Relaxed structures from a DFT study of Ti(HF)(NH)F adsorbed on N/Ti-terminated TiN(100)

They can include metastable forms and reference structures, such as a clean host or a free molecule. Learned potentials proposed many of the starting structures, and made any amorphous part.

A slab (F2H2N49Ti49), relaxed in rev-vdW-DF2 with the first 48 atoms held:
102
Lattice="10.7848 0 0 -4.148 9.9552 0 0 0 22.5" pbc="T T F"
N 0.01 0 6
Ti 2.084 0.415 6
N 4.158 0.83 6
Ti 6.232 1.244 6
N 8.306 1.659 6
Ti -0.405 2.074 6
N 1.669 2.489 6
Ti 3.743 2.904 6
N 5.817 3.318 6
Ti 7.891 3.733 6
N -0.82 4.148 6
Ti 1.254 4.563 6
N 3.328 4.978 6
Ti 5.402 5.392 6
N 7.476 5.807 6
Ti -1.234 6.222 6
N 0.84 6.637 6
Ti 2.914 7.052 6
N 4.988 7.466 6
Ti 7.062 7.881 6
N -1.649 8.296 6
Ti 0.425 8.711 6
N 2.499 9.126 6
Ti 4.573 9.54 6
Ti 0.01 0 8.115
N 2.084 0.415 8.115
Ti 4.158 0.83 8.115
N 6.232 1.244 8.115
Ti 8.306 1.659 8.115
N -0.405 2.074 8.115
Ti 1.669 2.489 8.115
N 3.743 2.904 8.115
Ti 5.817 3.318 8.115
N 7.891 3.733 8.115
Ti -0.82 4.148 8.115
N 1.254 4.563 8.115
Ti 3.328 4.978 8.115
N 5.402 5.392 8.115
Ti 7.476 5.807 8.115
N -1.234 6.222 8.115
Ti 0.84 6.637 8.115
N 2.914 7.052 8.115
Ti 4.988 7.466 8.115
N 7.062 7.881 8.115
Ti -1.649 8.296 8.115
N 0.425 8.711 8.115
Ti 2.499 9.126 8.115
N 4.573 9.54 8.115
N 0.009 0 10.24
Ti 2.085 0.418 10.212
N 4.158 0.832 10.237
Ti 6.23 1.261 10.22
N 8.307 1.655 10.242
Ti -0.408 2.079 10.21
N 1.67 2.489 10.24
Ti 3.756 2.92 10.228
Ti 7.87 3.748 10.227
N -0.823 4.146 10.239
Ti 1.262 4.564 10.221
N 3.329 4.979 10.25
N 7.473 5.807 10.25
Ti -1.247 6.216 10.219
N 0.841 6.64 10.24
Ti 2.942 7.041 10.217
Ti 7.039 7.864 10.217
N -1.651 8.297 10.238
Ti 0.432 8.713 10.21
N 2.5 9.125 10.241
Ti 4.578 9.503 10.229
N 5.817 3.324 10.258
Ti 5.399 5.408 10.322
N 4.987 7.465 10.267
Ti 0.023 0.003 12.23
Ti 4.146 0.826 12.228
Ti 8.324 1.653 12.227
Ti 1.662 2.472 12.232
Ti -0.812 4.135 12.232
Ti 0.821 6.65 12.227
Ti -1.637 8.319 12.224
Ti 2.482 9.129 12.229
Ti 5.838 3.227 12.326
Ti 3.232 4.962 12.295
Ti 7.568 5.833 12.287
N 2.875 7.062 12.327
N 7.093 7.905 12.33
N 2.084 0.415 12.382
N 6.234 1.227 12.373
N -0.405 2.073 12.378
N 3.726 2.888 12.366
N 7.91 3.726 12.363
N 1.24 4.561 12.393
N 5.401 5.396 12.396
N -1.226 6.229 12.391
N 0.424 8.712 12.377
N 4.572 9.557 12.397
Ti 4.969 7.537 12.467
Ti 5.351 5.421 14.309
F 5.811 3.407 14.499
N 5.039 7.221 14.489
H 4.937 8.008 15.133
H 5.482 3.813 15.97
F 5.234 4.643 16.423

A slab (F2H2N49Ti49), relaxed in rev-vdW-DF2 with the first 48 atoms held:
102
Lattice="10.7848 0 0 -4.148 9.9552 0 0 0 22.5" pbc="T T F"
N 0.01 0 6
Ti 2.084 0.415 6
N 4.158 0.83 6
Ti 6.232 1.244 6
N 8.306 1.659 6
Ti -0.405 2.074 6
N 1.669 2.489 6
Ti 3.743 2.904 6
N 5.817 3.318 6
Ti 7.891 3.733 6
N -0.82 4.148 6
Ti 1.254 4.563 6
N 3.328 4.978 6
Ti 5.402 5.392 6
N 7.476 5.807 6
Ti -1.234 6.222 6
N 0.84 6.637 6
Ti 2.914 7.052 6
N 4.988 7.466 6
Ti 7.062 7.881 6
N -1.649 8.296 6
Ti 0.425 8.711 6
N 2.499 9.126 6
Ti 4.573 9.54 6
Ti 0.01 0 8.115
N 2.084 0.415 8.115
Ti 4.158 0.83 8.115
N 6.232 1.244 8.115
Ti 8.306 1.659 8.115
N -0.405 2.074 8.115
Ti 1.669 2.489 8.115
N 3.743 2.904 8.115
Ti 5.817 3.318 8.115
N 7.891 3.733 8.115
Ti -0.82 4.148 8.115
N 1.254 4.563 8.115
Ti 3.328 4.978 8.115
N 5.402 5.392 8.115
Ti 7.476 5.807 8.115
N -1.234 6.222 8.115
Ti 0.84 6.637 8.115
N 2.914 7.052 8.115
Ti 4.988 7.466 8.115
N 7.062 7.881 8.115
Ti -1.649 8.296 8.115
N 0.425 8.711 8.115
Ti 2.499 9.126 8.115
N 4.573 9.54 8.115
N 0.015 0.003 10.239
Ti 2.114 0.4 10.232
Ti 6.21 1.239 10.227
N 8.306 1.661 10.236
Ti -0.4 2.072 10.21
N 1.67 2.488 10.243
Ti 3.747 2.878 10.228
N 5.817 3.32 10.238
Ti 7.893 3.731 10.21
N -0.82 4.15 10.241
Ti 1.253 4.582 10.224
N 3.329 4.972 10.239
Ti 5.396 5.391 10.209
N 7.478 5.807 10.24
Ti -1.218 6.244 10.232
Ti 2.888 7.052 10.215
N 4.99 7.465 10.237
Ti 7.083 7.888 10.221
N -1.65 8.297 10.241
N 2.495 9.124 10.243
Ti 4.57 9.542 10.211
N 4.159 0.828 10.253
N 0.84 6.639 10.252
Ti 0.409 8.711 10.334
Ti 10.775 0.012 12.227
Ti 8.315 1.68 12.226
Ti 1.652 2.499 12.229
Ti 5.83 3.327 12.227
Ti -0.833 4.14 12.231
Ti 3.346 4.971 12.227
Ti 7.468 5.79 12.227
Ti 4.997 7.45 12.225
Ti 2.605 9.15 12.233
Ti 0.868 6.549 12.316
Ti -1.748 8.283 12.324
N 2.062 0.428 12.364
Ti 4.15 0.903 12.369
N 6.252 1.25 12.386
N -0.407 2.078 12.379
N 3.743 2.923 12.382
N 7.892 3.734 12.382
N 1.258 4.545 12.381
N 5.404 5.39 12.378
N -1.249 6.204 12.368
N 2.929 7.055 12.369
N 7.018 7.87 12.354
N 0.436 8.702 12.406
N 4.582 9.545 12.382
Ti 0.055 8.574 14.274
F 0.881 6.886 14.548
F -1.799 8.323 14.54
N 4.263 0.632 14.609
H 5.103 1.123 14.925
H 3.463 1.018 15.123
